Relaxed structures: Fm-3m Rb2PbCl6(111) on R-3m RbHoSe2(0001)

2 cells of Rb2PbCl6(111) on 6 of RbHoSe2(0001), with [10-1] along [1-100]; the film is strained by +0.9% and +0.9% in the plane and −0.4% along its normal. The learned potential PET-MAD placed the film on the substrate, for up to three pairs of terminations. DFT then relaxed up to 6 Å on each side of the interface, with the rest of the substrate held and the rest of the film rigid, and the same atoms of each slab alone.

The interface (48 Cl, 18 Ho, 8 Pb, 34 Rb and 36 Se atoms), relaxed in r2SCAN+rVV10:
144
Lattice="-6.2643 -3.6167 0 6.2643 -10.85 0 0 0 60.48" pbc="T T F"
Rb 2.071 -10.864 6.877
Rb -0.017 -7.248 6.877
Rb -2.105 -3.631 6.877
Se -0.012 -12.063 8.999
Se -2.1 -8.447 8.999
Se 2.098 -8.434 8.993
Se -4.188 -4.83 8.999
Se 0.01 -4.817 8.993
Se -2.079 -1.201 8.993
Ho -0.02 -9.656 10.568
Ho 4.189 -9.64 10.559
Ho -2.108 -6.039 10.568
Ho 2.1 -6.023 10.559
Ho -4.196 -2.423 10.568
Ho 0.012 -2.407 10.559
Se 2.088 -10.85 12.142
Se 0 -7.233 12.142
Se 4.176 -7.233 12.142
Se -2.088 -3.617 12.142
Se 2.088 -3.617 12.142
Se 0 0 12.142
Rb 0 -12.056 14.54
Rb -2.088 -8.439 14.54
Rb 2.088 -8.439 14.54
Rb -4.176 -4.822 14.54
Rb 0 -4.822 14.54
Rb -2.088 -1.206 14.54
Se 0 -9.645 16.937
Se 4.176 -9.645 16.937
Se -2.088 -6.028 16.937
Se 2.088 -6.028 16.937
Se -4.176 -2.411 16.937
Se 0 -2.411 16.937
Ho 2.088 -10.85 18.489
Ho 0 -7.233 18.489
Ho 4.176 -7.233 18.489
Ho -2.088 -3.617 18.489
Ho 2.088 -3.617 18.489
Ho 0 0 18.489
Se 0 -12.056 20.041
Se -2.088 -8.439 20.041
Se 2.088 -8.439 20.041
Se -4.176 -4.822 20.041
Se 0 -4.822 20.041
Se -2.088 -1.206 20.041
Rb 0 -9.645 22.438
Rb 4.176 -9.645 22.438
Rb -2.088 -6.028 22.438
Rb 2.088 -6.028 22.438
Rb -4.176 -2.411 22.438
Rb 0 -2.411 22.438
Se -0.003 -14.447 24.822
Se -2.079 -10.853 24.837
Se 2.09 -10.843 24.836
Se 0.009 -7.253 24.824
Se -4.17 -7.24 24.81
Se -2.092 -3.611 24.808
Ho 0.002 -12.042 26.431
Ho -2.091 -8.434 26.427
Ho 2.105 -8.432 26.434
Ho -4.173 -4.827 26.391
Ho 0.006 -4.831 26.392
Ho -2.075 -1.206 26.405
Se 4.212 -9.655 27.94
Se 0.002 -9.615 27.936
Se -2.098 -6.007 27.881
Se 2.092 -6.017 27.904
Se -4.158 -2.417 27.902
Se 0.007 -2.436 27.869
Rb 2.078 -10.846 30.33
Rb -0.054 -6.956 30.383
Rb -6.005 -3.889 30.386
Cl 4.273 -11.368 32.604
Cl 0.672 -12.567 32.718
Cl 1.335 -8.755 32.668
Cl 1.086 -5.221 33.046
Cl -1.882 -7.301 33.116
Cl -4.863 -5.192 33.183
Rb -2.033 -10.777 33.376
Rb -1.89 -3.624 33.528
Pb 2.154 -10.861 34.378
Pb -3.994 -7.148 34.569
Cl 3.344 -9.026 35.909
Rb 0.035 -14.292 36.024
Cl 0.025 -10.671 35.951
Rb 0.234 -7.323 36.043
Cl 3.131 -5.431 35.987
Cl 0.212 -3.388 36.035
Cl -3.14 -1.915 35.965
Cl -2.796 -5.518 36.08
Cl -0.896 -12.629 38.898
Rb 2.23 -10.806 38.913
Cl -0.896 -8.988 38.903
Rb -4.034 -7.19 38.913
Cl 2.219 -7.187 38.901
Cl -0.896 -5.395 38.898
Cl -4.045 -3.57 38.901
Cl -0.896 -1.755 38.903
Pb 0.142 -7.189 40.362
Pb -6.122 -3.572 40.362
Cl 1.179 -12.626 41.823
Rb -1.946 -10.807 41.813
Cl 4.335 -10.808 41.827
Cl 1.186 -8.985 41.82
Cl -1.93 -7.191 41.827
Cl -5.079 -5.368 41.82
Cl 1.179 -5.392 41.823
Rb -1.946 -3.574 41.813
Cl 0.131 -10.803 44.733
Cl -2.984 -9.012 44.729
Cl 3.28 -8.988 44.735
Rb 0.142 -7.19 44.744
Cl -2.984 -5.371 44.735
Rb -6.122 -3.573 44.744
Cl 0.131 -3.57 44.733
Cl -2.984 -1.779 44.729
Pb -1.946 -10.805 46.193
Pb -1.946 -3.572 46.193
Rb 2.23 -10.807 47.644
Rb -4.034 -7.19 47.644
Cl -0.902 -12.601 47.652
Cl -0.909 -9.009 47.654
Cl 2.247 -7.191 47.658
Cl -0.902 -5.368 47.652
Cl -4.018 -3.575 47.658
Cl -0.909 -1.775 47.654
Cl 1.206 -12.587 50.592
Rb -1.946 -10.808 50.555
Cl 4.283 -10.802 50.582
Cl 1.199 -9.03 50.584
Cl -1.982 -7.185 50.582
Cl -5.065 -5.414 50.584
Cl 1.206 -5.353 50.592
Rb -1.946 -3.575 50.555
Pb 2.232 -10.804 52.104
Pb -4.032 -7.187 52.104
Rb 0.137 -7.193 53.222
Rb -6.127 -3.576 53.222
Cl 0.127 -10.808 53.512
Cl -2.971 -9.007 53.509
Cl 3.28 -8.976 53.504
Cl -2.984 -5.359 53.504
Cl 0.127 -3.575 53.512
Cl -2.971 -1.773 53.509

The strained slab of Fm-3m Rb2PbCl6(111) alone (48 Cl, 8 Pb and 16 Rb atoms), relaxed in r2SCAN+rVV10:
72
Lattice="-6.2643 -3.6167 0 6.2643 -10.85 0 0 0 33.6" pbc="T T F"
Cl 1.19 -12.621 6.593
Cl 4.357 -10.793 6.591
Cl 1.193 -8.969 6.594
Cl -1.907 -7.177 6.591
Cl -5.071 -5.352 6.594
Cl 1.19 -5.388 6.593
Rb -1.93 -10.796 6.863
Rb -1.93 -3.563 6.863
Pb 2.248 -10.796 7.982
Pb -4.016 -7.179 7.982
Cl 3.276 -12.573 9.5
Cl 0.196 -10.798 9.502
Cl -2.989 -8.956 9.5
Cl 3.276 -9.019 9.5
Rb 0.16 -7.18 9.518
Cl -2.988 -5.403 9.5
Rb -6.104 -3.563 9.518
Cl 0.196 -3.565 9.502
Cl -0.879 -12.622 12.417
Rb 2.246 -10.8 12.432
Cl -0.88 -8.982 12.423
Rb -4.018 -7.183 12.432
Cl 2.235 -7.18 12.42
Cl -0.879 -5.389 12.417
Cl -4.029 -3.564 12.42
Cl -0.88 -1.748 12.423
Pb 0.158 -7.182 13.881
Pb -6.106 -3.566 13.881
Cl 1.195 -12.619 15.342
Rb -1.93 -10.801 15.332
Cl 4.351 -10.802 15.346
Cl 1.202 -8.978 15.34
Cl -1.913 -7.185 15.346
Cl -5.062 -5.361 15.34
Cl 1.195 -5.386 15.342
Rb -1.93 -3.567 15.332
Cl -2.967 -9.006 18.248
Cl -2.967 -1.772 18.248
Cl 0.147 -10.797 18.252
Cl 3.296 -8.982 18.254
Rb 0.158 -7.183 18.263
Cl -2.968 -5.365 18.254
Rb -6.106 -3.567 18.263
Cl 0.147 -3.564 18.252
Pb -1.93 -10.799 19.712
Pb -1.93 -3.566 19.712
Cl -0.886 -12.595 21.171
Rb 2.246 -10.801 21.163
Cl -0.893 -9.002 21.173
Rb -4.018 -7.184 21.163
Cl 2.263 -7.185 21.177
Cl -0.886 -5.361 21.171
Cl -4.001 -3.568 21.177
Cl -0.893 -1.769 21.173
Cl 1.222 -12.58 24.111
Rb -1.93 -10.802 24.074
Cl 4.299 -10.795 24.101
Cl 1.216 -9.024 24.103
Cl -1.965 -7.178 24.101
Cl -5.048 -5.407 24.103
Cl 1.222 -5.347 24.111
Rb -1.93 -3.569 24.074
Pb 2.248 -10.797 25.623
Pb -4.016 -7.181 25.623
Rb 0.154 -7.187 26.742
Rb -6.111 -3.57 26.742
Cl 0.143 -10.802 27.031
Cl -2.954 -9 27.028
Cl 3.296 -8.969 27.023
Cl -2.968 -5.353 27.023
Cl 0.143 -3.569 27.031
Cl -2.954 -1.767 27.028
